Relaxed structures: R3m InSe(0001) on R-3m NaYS2(0001)

2 cells of InSe(0001) on 2 of NaYS2(0001), with [1-210] along [11-20]; the film is strained by −1.6% and −1.6% in the plane and +1.2% along its normal. The learned potential PET-MAD placed the film on the substrate, for up to three pairs of terminations. DFT then relaxed up to 6 Å on each side of the interface, with the rest of the substrate held and the rest of the film rigid, and the same atoms of each slab alone.

The interface (12 In, 6 Na, 12 S, 12 Se and 6 Y atoms), relaxed in r2SCAN+rVV10:
48
Lattice="-1.9793 3.4283 0 -5.9381 -3.4283 0 0 0 57.6" pbc="T T F"
Na -3.988 -0.017 7.002
S -1.995 -1.152 8.351
S -5.93 -1.136 8.412
Y -3.981 -2.298 9.93
Y -1.961 1.151 9.864
S -3.938 0.014 11.405
S -0.023 -0.012 11.407
Na -5.938 -1.143 13.183
Na -1.979 -1.143 13.183
S -3.959 -2.286 14.945
S -1.979 1.143 14.945
Y -3.959 0 16.46
Y 0 0 16.46
S -5.938 -1.143 17.976
S -1.979 -1.143 17.976
Na -3.959 -2.286 19.738
Na -1.979 1.143 19.738
S -5.927 -3.422 21.511
S -3.975 -0.01 21.519
Y -5.963 -1.157 23.047
Y -1.96 -1.132 23.012
S -1.979 1.143 24.529
S -3.963 -2.288 24.56
Na -3.937 0.012 25.905
Se -6.027 -1.198 28.05
Se -4.047 2.232 28.135
In -6.06 1.069 29.4
In -2.033 1.109 29.414
In -6.032 1.084 32.184
In -2.066 1.088 32.198
Se -6.027 -1.198 33.492
Se -4.048 2.23 33.492
Se -4.05 -0.053 36.632
Se -2.071 3.375 36.632
In -6.03 -1.196 37.937
In -2.071 -1.196 37.937
In -6.026 -1.199 40.722
In -4.047 2.229 40.722
Se -4.048 -0.056 42.027
Se -2.068 3.373 42.027
Se -6.029 1.089 45.167
Se -2.071 1.089 45.167
In -4.05 -0.053 46.471
In -0.092 -0.053 46.471
In -4.049 -0.064 49.262
In -2.07 3.364 49.262
Se -6.027 1.079 50.567
Se -2.069 1.079 50.567

The strained slab of R3m InSe(0001) alone (12 In and 12 Se atoms), relaxed in r2SCAN+rVV10:
24
Lattice="-1.9793 3.4283 0 -5.9381 -3.4283 0 0 0 35.84" pbc="T T F"
Se -6.029 -1.198 6.684
Se -4.049 2.231 6.685
In -6.029 1.088 7.991
In -2.071 1.088 7.992
In -6.034 1.081 10.779
In -2.075 1.082 10.779
Se -6.034 -1.204 12.081
Se -4.055 2.225 12.081
Se -4.057 -0.059 15.221
Se -2.078 3.37 15.221
In -6.037 -1.201 16.526
In -4.057 2.227 16.526
In -6.033 -1.204 19.311
In -4.054 2.224 19.311
Se -4.055 -0.061 20.616
Se -2.075 3.368 20.616
Se -6.037 1.084 23.756
Se -2.078 1.084 23.756
In -4.057 -0.058 25.06
In -2.078 3.37 25.06
In -4.056 -0.069 27.851
In -2.077 3.359 27.851
Se -6.035 1.073 29.155
Se -2.076 1.073 29.155
